Relaxed structures: LaSi on InP(110)

The contact is strained to fit the semiconductor's face, in one or more orientations, and the learned potential PET-MAD chose the terminations. DFT then relaxed each cell, with the semiconductor's middle held.

A periodic cell with two interfaces (In22La19P26Si14), relaxed in r2SCAN:
81
Lattice="0 5.9036 0 -8.349 0 0 -2.0757 -2.1135 42.4495" pbc="T T T"
In -8.349 0 1.044
In -4.175 0 1.044
P -6.262 1.476 1.044
P -2.087 1.476 1.044
In -6.262 2.952 3.131
In -2.087 2.952 3.131
P -8.349 4.428 3.131
P -4.175 4.428 3.131
In -8.349 0 5.218
In -4.175 0 5.218
P -6.262 1.476 5.218
P -2.087 1.476 5.218
In -6.262 2.927 7.261
In -2.183 2.909 7.343
P -8.381 4.651 7.431
P -4.228 4.521 7.468
In -7.716 0.897 8.854
P -1.652 1.895 9.708
La -7.426 3.816 10.158
La -2.835 4.655 10.196
In -5.492 0.662 10.867
P -5.023 3.14 11.516
P -8.85 -0.385 12.283
La -3.032 1.422 12.962
La -7.266 2.739 13.367
Si -1.893 4.232 13.49
P -5.77 0.091 13.712
La -8.299 -0.045 15.338
Si -1.23 2.912 15.408
La -4.188 4.296 15.4
Si -5.372 1.446 15.497
La -2.951 1.356 17.409
La -7.164 2.982 17.426
Si -5.895 0.003 17.501
Si -1.709 4.343 17.503
Si -5.368 1.428 19.425
La -8.293 0.029 19.514
Si -1.217 2.936 19.476
La -4.107 4.34 19.506
Si -5.863 0.056 21.502
La -2.942 1.36 21.499
La -7.109 3.025 21.474
Si -1.701 4.365 21.582
Si -5.348 1.488 23.377
Si -1.193 2.934 23.52
La -4.152 4.365 23.635
La -8.185 0 23.655
Si -1.707 4.37 25.484
La -3.015 1.265 25.676
La -7.194 2.653 25.742
Si -5.918 -0.411 25.98
P -1.381 3.028 27.273
Si -5.283 1.035 27.727
La -8.236 -0.412 28.072
La -4.199 3.883 28.078
P -3.289 0.703 28.733
P -6.844 2.315 28.712
La -9.591 2.315 30.337
P -8.72 -0.643 30.941
In -6.193 4.075 30.899
In -3.236 -1.013 31.02
P -6.284 2.307 32.908
In -4.111 0.837 32.956
P -2.089 2.443 33.056
In -8.393 0.79 33.151
P -4.198 -0.6 35.135
In -6.219 3.724 35.07
P -8.31 -0.68 35.192
In -2.109 3.837 35.162
In -8.337 0.838 37.231
In -4.163 0.838 37.231
P -6.25 2.314 37.231
P -2.076 2.314 37.231
P -8.337 -0.638 39.319
P -4.163 -0.638 39.319
In -6.25 3.79 39.319
In -2.076 3.79 39.319
In -8.337 0.838 41.406
In -4.163 0.838 41.406
P -6.25 2.314 41.406
P -2.076 2.314 41.406

A periodic cell with two interfaces (In25La18P26Si12), relaxed in r2SCAN:
81
Lattice="4.1745 5.9036 0 -4.1745 5.9036 0 -0.0347 3.4239 42.9061" pbc="T T T"
In 0 5.904 1.044
P -2.087 7.379 1.044
P 2.087 7.379 1.044
In 0 11.807 1.044
P 0 4.428 3.131
In -2.087 8.855 3.131
In 2.087 8.855 3.131
P 0 10.331 3.131
In 0 5.904 5.218
P -2.087 7.38 5.218
P 2.087 7.38 5.218
In 0 11.807 5.218
P -0.008 4.431 7.277
In -2.091 8.851 7.329
In 2.083 8.874 7.295
P 0 10.334 7.278
P 2.079 7.388 9.345
In 0.048 5.769 9.486
In -0.067 11.667 9.49
P -2.098 7.253 9.577
In 2.073 4.139 10.694
In 2.072 8.658 11.562
In -2.1 7.711 12.207
La -0.013 4.637 13.313
La -0.016 10.54 13.312
P -0.124 1.649 13.452
P 0.097 7.553 13.453
P -2.102 4.61 15.309
P 2.073 4.591 15.31
La 2.073 7.549 15.683
La -2.101 7.563 15.707
La -0.018 4.68 17.372
La -0.011 10.583 17.372
Si -0.016 1.758 18.325
Si -0.014 7.661 18.325
Si -2.102 6.398 18.93
Si 2.073 6.396 18.929
La -2.103 9.289 20.222
La 2.072 9.287 20.231
La -0.014 6.354 21.354
La -0.017 12.258 21.354
Si -0.015 3.412 22.628
Si -0.016 9.316 22.627
Si -2.102 10.651 23.127
Si 2.072 10.652 23.13
La -2.103 7.723 24.392
La 2.072 7.723 24.394
La -0.016 4.769 25.582
La -0.016 10.673 25.582
Si -0.017 7.701 26.863
Si -0.015 13.605 26.863
Si -2.103 6.337 27.354
Si 2.071 6.337 27.355
La -2.104 9.295 28.567
La 2.07 9.294 28.567
La -0.017 6.36 29.75
La -0.017 12.263 29.75
In -0.017 3.298 31.322
In -0.019 9.202 31.322
P -2.105 10.892 31.365
P 2.07 10.891 31.365
In -2.11 6.378 33.519
In 2.065 6.378 33.52
P -0.022 7.863 33.514
P -0.022 13.767 33.513
In -0.028 3.426 35.61
In -0.028 9.33 35.61
P -2.115 10.801 35.6
P 2.059 10.801 35.6
In -2.122 6.376 37.688
In 2.053 6.376 37.688
P -0.035 7.852 37.688
P -0.035 13.755 37.688
In -0.035 3.424 39.775
In -0.035 9.328 39.775
P -2.122 10.803 39.775
P 2.053 10.803 39.775
In -2.122 6.376 41.863
In 2.053 6.376 41.863
P -0.035 7.852 41.863
P -0.035 13.755 41.863

A periodic cell with two interfaces (In34La32P37Si24), relaxed in r2SCAN:
127
Lattice="4.1745 5.9036 0 -8.349 5.9036 0 -1.3079 0.2936 44.8354" pbc="T T T"
P -2.087 1.476 1.044
In -8.349 5.904 1.044
In -4.175 5.904 1.044
In 0 5.904 1.044
P -6.262 7.38 1.044
P -2.087 7.38 1.044
In -2.087 2.952 3.131
P -4.174 4.428 3.131
P 0 4.428 3.131
In -6.262 8.855 3.131
In -2.087 8.855 3.131
P -4.174 10.331 3.131
P -2.087 1.476 5.218
In -8.349 5.904 5.218
In -4.175 5.904 5.218
In 0 5.904 5.218
P -6.262 7.38 5.218
P -2.087 7.38 5.218
In -2.228 3.052 7.195
In -6.413 8.863 7.258
In -1.843 8.871 7.279
P -0.154 4.531 7.407
P -4.151 10.199 7.361
P -4.157 4.704 7.485
In -1.024 6.756 9.045
P 1.654 7.156 9
In -0.291 0.084 9.295
P -6.612 7.56 9.524
La -3.92 8.413 10.002
In -3.217 4.971 10.194
La 0.696 4.288 10.36
In -2.67 2.384 11.255
P -4.975 10.634 11.589
P -3.903 6.594 12.182
La -6.845 6.475 12.419
P -0.507 3.034 12.583
La -1.077 6.96 12.915
P -1.701 9.711 13.189
La -3.03 4.314 13.991
La 2.488 6.628 14.036
La -4.294 8.817 14.073
Si -1.439 9.072 15.341
Si -7.375 7.517 15.425
Si -0.364 5.412 15.468
Si -2.342 6.865 15.881
Si -0.911 3.079 16.015
Si -4.01 11.219 16.02
La -5.175 5.939 17.046
La 1.847 4.048 17.217
La 0.539 7.888 17.186
La -3.084 8.971 18.186
La -0.261 1.16 18.448
La -1.684 5.031 18.364
Si -4.499 3.991 19.544
Si 1.126 5.954 19.623
Si -5.799 7.941 19.564
Si -3.88 6.445 20.064
Si -5.232 10.36 20.13
Si -2.502 2.524 20.16
La 0.336 3.465 21.388
La -6.64 5.434 21.365
La -1.098 7.396 21.361
La -3.192 4.473 22.525
La -4.55 8.396 22.536
La 2.401 6.423 22.553
Si -0.407 5.388 23.795
Si -7.319 7.413 23.823
Si -1.77 9.37 23.766
Si -2.385 6.971 24.335
Si -3.765 10.943 24.322
Si -0.978 3.033 24.356
La 0.45 7.846 25.474
La 1.819 3.987 25.596
La -5.118 5.943 25.642
La -3.047 9.054 26.712
La -0.216 1.085 26.783
La -1.697 5.028 26.812
Si -4.478 3.722 27.775
Si 1.103 5.848 28.005
Si -5.871 8.039 28.147
Si -2.512 2.406 28.342
Si -3.775 6.833 28.452
Si -5.214 10.396 28.577
La -6.233 5.412 29.866
La -0.963 7.53 29.945
La 0.316 3.529 30.128
P -3.33 5.935 30.413
P -2.343 2.372 30.592
In -0.935 0.258 30.825
La -4.561 8.56 31.239
P -7.226 7.373 32.139
P -1.863 9.44 32.085
La -3.162 4.114 32.614
P 2.122 4.776 32.705
In -0.202 5.973 32.756
In -5.407 6.202 33.553
In -1.677 1.002 34.167
La -2.248 7.852 34.543
La 0.855 3.047 34.675
P -1.443 4.947 35.169
In -3.464 3.186 35.628
P -5.977 4.726 35.59
In -4.442 9.901 35.652
In 3.001 6.167 37.426
P -3.413 7.736 37.425
In -1.355 6.162 37.541
P -7.55 7.84 37.454
In -5.535 6.282 37.589
P 0.811 7.57 37.638
In -3.395 3.245 39.617
In 0.779 3.245 39.617
P -5.482 4.721 39.617
P -1.308 4.721 39.617
In -3.395 9.149 39.617
P -5.482 10.625 39.617
In -5.482 6.197 41.704
In -1.308 6.197 41.704
In 2.867 6.197 41.704
P -7.57 7.673 41.704
P -3.395 7.673 41.704
P 0.779 7.673 41.704
In -3.395 3.245 43.792
In 0.779 3.245 43.792
P -5.482 4.721 43.792
P -1.308 4.721 43.792
In -3.395 9.149 43.792
P -5.482 10.625 43.792
